Relaxed surfaces of AlCu9 (Pbcm)

Miller indices refer to the conventional cell with roughly a = 25.8 Å, b = 4.4 Å, c = 4.2 Å. A slab's termination, or an adsorbate's site, needn't be the most stable one. Unless it was free, the lattice is the bulk crystal's, which may come from another functional.

A (100) slab (4 Al and 36 Cu atoms), relaxed in r2SCAN:
40
Lattice="4.1879 0 0 0 4.3999 0 0 0 38.0534" pbc="T T F"
Al 1.047 0.278 7.066
Al 3.141 1.922 7.066
Cu 1.047 2.552 8.302
Cu 3.141 4.048 8.302
Cu 1.047 0.37 9.62
Cu 3.141 1.83 9.62
Cu 1.047 2.575 10.871
Cu 3.141 4.025 10.871
Cu 1.047 0.376 12.131
Cu 3.141 1.824 12.131
Cu 1.047 2.577 13.387
Cu 3.141 4.022 13.387
Cu 1.047 0.378 14.637
Cu 3.141 1.822 14.637
Cu 1.047 2.579 15.894
Cu 3.141 4.021 15.894
Cu 1.047 0.38 17.143
Cu 3.141 1.82 17.143
Cu 1.047 2.58 18.399
Cu 3.141 4.02 18.399
Cu 1.047 0.38 19.654
Cu 3.141 1.82 19.654
Cu 1.047 2.58 20.91
Cu 3.141 4.02 20.91
Cu 1.047 0.379 22.159
Cu 3.141 1.821 22.159
Cu 1.047 2.578 23.416
Cu 3.141 4.022 23.416
Cu 1.047 0.378 24.667
Cu 3.141 1.822 24.667
Cu 1.047 2.576 25.922
Cu 3.141 4.024 25.922
Cu 1.047 0.375 27.182
Cu 3.141 1.825 27.182
Cu 1.047 2.57 28.433
Cu 3.141 4.03 28.433
Cu 1.047 0.352 29.751
Cu 3.141 1.848 29.751
Al 1.047 2.478 30.988
Al 3.141 4.122 30.988

A (100) slab with Cu20 beyond the crystal's formula (6 Al and 74 Cu atoms), relaxed in r2SCAN:
80
Lattice="6.0744 0 0 0.2997 6.067 0 0 0 38.0534" pbc="T T F"
Al 0.676 2.004 7.124
Al 4.117 2.473 7.102
Al 3.778 5.128 7.123
Cu 1.295 5.57 7.171
Cu 5.095 0.499 8.31
Cu 2.579 1.01 8.338
Cu 2.193 3.548 8.311
Cu 5.756 4.034 8.283
Cu 0.601 2.031 9.65
Cu 4.171 2.525 9.635
Cu 3.801 5.051 9.65
Cu 1.28 5.555 9.635
Cu 5.086 0.505 10.872
Cu 2.582 1.013 10.875
Cu 2.199 3.538 10.872
Cu 5.77 4.048 10.871
Cu 0.601 2.019 12.144
Cu 4.181 2.534 12.138
Cu 3.79 5.052 12.145
Cu 1.289 5.564 12.132
Cu 5.08 0.5 13.383
Cu 2.586 1.017 13.381
Cu 2.193 3.532 13.383
Cu 5.776 4.053 13.383
Cu 0.597 2.016 14.642
Cu 4.182 2.535 14.638
Cu 3.786 5.048 14.642
Cu 1.295 5.569 14.637
Cu 5.08 0.499 15.891
Cu 2.588 1.018 15.889
Cu 2.193 3.532 15.891
Cu 5.775 4.051 15.89
Cu 0.6 2.017 17.149
Cu 4.181 2.534 17.147
Cu 3.787 5.05 17.15
Cu 1.293 5.568 17.146
Cu 5.08 0.499 18.399
Cu 2.587 1.017 18.396
Cu 2.193 3.533 18.398
Cu 5.775 4.051 18.397
Cu 0.599 2.016 19.656
Cu 4.181 2.534 19.655
Cu 3.787 5.049 19.657
Cu 1.294 5.568 19.654
Cu 5.081 0.499 20.907
Cu 2.587 1.017 20.904
Cu 2.193 3.533 20.906
Cu 5.774 4.05 20.904
Cu 0.599 2.016 22.163
Cu 4.181 2.535 22.162
Cu 3.786 5.049 22.164
Cu 1.294 5.568 22.162
Cu 5.079 0.498 23.417
Cu 2.588 1.019 23.411
Cu 2.192 3.532 23.415
Cu 5.777 4.051 23.411
Cu 0.598 2.014 24.671
Cu 4.181 2.535 24.671
Cu 3.788 5.05 24.672
Cu 1.294 5.567 24.671
Cu 5.085 0.503 25.921
Cu 2.584 1.015 25.909
Cu 2.193 3.533 25.915
Cu 5.773 4.048 25.909
Cu 0.604 2.019 27.182
Cu 4.175 2.529 27.181
Cu 3.792 5.054 27.178
Cu 1.288 5.562 27.181
Cu 5.094 0.512 28.418
Cu 2.573 1.016 28.404
Cu 2.203 3.542 28.419
Cu 5.773 4.036 28.403
Cu 4.181 2.519 29.743
Cu 3.795 5.057 29.715
Cu 1.279 5.568 29.743
Cu 0.618 2.033 29.77
Cu 5.079 0.497 30.882
Al 2.596 0.939 30.93
Al 5.698 4.063 30.93
Al 2.257 3.594 30.951

A (100) slab with Cu12 beyond the crystal's formula (6 Al and 66 Cu atoms), relaxed in r2SCAN:
72
Lattice="4.1879 0 0 0 4.3999 0 0 0 58.5689" pbc="T T F"
Al 1.047 0.354 7.149
Cu 3.141 1.794 7.161
Cu 1.047 2.566 8.315
Cu 3.141 4.012 8.306
Cu 3.141 1.828 9.628
Cu 1.047 0.344 9.666
Cu 1.047 2.547 10.872
Cu 3.141 4.017 10.866
Cu 3.141 1.815 12.129
Cu 1.047 0.354 12.151
Cu 1.047 2.561 13.381
Cu 3.141 4.012 13.375
Cu 1.047 0.364 14.645
Cu 3.141 1.812 14.636
Cu 1.047 2.565 15.887
Cu 3.141 4.014 15.883
Cu 1.047 0.367 17.146
Cu 3.141 1.816 17.144
Cu 1.047 2.569 18.39
Cu 3.141 4.016 18.388
Cu 1.047 0.371 19.647
Cu 3.141 1.817 19.648
Cu 1.047 2.571 20.895
Cu 3.141 4.019 20.894
Cu 1.047 0.368 22.15
Cu 3.141 1.824 22.152
Cu 1.047 2.56 23.398
Cu 3.141 4.034 23.398
Cu 1.047 0.346 24.658
Cu 3.141 1.849 24.66
Cu 1.047 2.524 25.912
Cu 3.141 4.073 25.912
Cu 1.047 0.295 27.223
Cu 3.141 1.902 27.224
Al 1.047 2.436 28.448
Al 3.141 4.163 28.448
Al 1.047 0.237 30.121
Al 3.141 1.964 30.121
Cu 1.047 2.497 31.344
Cu 3.141 4.104 31.346
Cu 1.047 0.327 32.657
Cu 3.141 1.876 32.657
Cu 1.047 2.551 33.909
Cu 3.141 4.054 33.911
Cu 1.047 0.366 35.171
Cu 3.141 1.84 35.171
Cu 1.047 2.576 36.417
Cu 3.141 4.032 36.419
Cu 1.047 0.381 37.674
Cu 3.141 1.829 37.674
Cu 1.047 2.583 38.921
Cu 3.141 4.029 38.922
Cu 1.047 0.384 40.18
Cu 3.141 1.831 40.179
Cu 1.047 2.584 41.425
Cu 3.141 4.033 41.423
Cu 1.047 0.386 42.686
Cu 3.141 1.835 42.682
Cu 1.047 2.588 43.932
Cu 3.141 4.036 43.924
Cu 1.047 0.388 45.193
Cu 3.141 1.839 45.188
Cu 1.047 2.585 46.44
Cu 3.141 4.045 46.418
Cu 1.047 0.383 47.703
Cu 3.141 1.852 47.697
Cu 1.047 2.572 48.941
Cu 3.141 4.056 48.903
Cu 1.047 0.388 50.262
Cu 3.141 1.834 50.254
Cu 1.047 2.606 51.408
Al 3.141 4.046 51.42

A (100) slab with Cu20 beyond the crystal's formula (2 Al and 38 Cu atoms), relaxed in r2SCAN:
40
Lattice="4.1879 0 0 0 4.3999 0 0 0 38.0534" pbc="T T F"
Cu 1.047 0.387 7.168
Al 3.141 1.824 7.15
Cu 1.047 2.568 8.306
Cu 3.141 4.013 8.316
Cu 1.047 0.353 9.631
Cu 3.141 1.833 9.666
Cu 1.047 2.563 10.866
Cu 3.141 4.032 10.875
Cu 1.047 0.366 12.131
Cu 3.141 1.825 12.154
Cu 1.047 2.571 13.376
Cu 3.141 4.021 13.384
Cu 1.047 0.372 14.638
Cu 3.141 1.821 14.651
Cu 1.047 2.572 15.884
Cu 3.141 4.022 15.891
Cu 1.047 0.372 17.147
Cu 3.141 1.824 17.155
Cu 1.047 2.574 18.393
Cu 3.141 4.024 18.398
Cu 1.047 0.376 19.655
Cu 3.141 1.826 19.661
Cu 1.047 2.576 20.899
Cu 3.141 4.027 20.906
Cu 1.047 0.378 22.162
Cu 3.141 1.827 22.17
Cu 1.047 2.579 23.402
Cu 3.141 4.027 23.415
Cu 1.047 0.379 24.67
Cu 3.141 1.829 24.678
Cu 1.047 2.575 25.899
Cu 3.141 4.033 25.923
Cu 1.047 0.368 27.179
Cu 3.141 1.837 27.188
Cu 1.047 2.567 28.387
Cu 3.141 4.047 28.422
Cu 1.047 0.387 29.737
Cu 3.141 1.832 29.747
Al 1.047 2.575 30.903
Cu 3.141 4.012 30.885
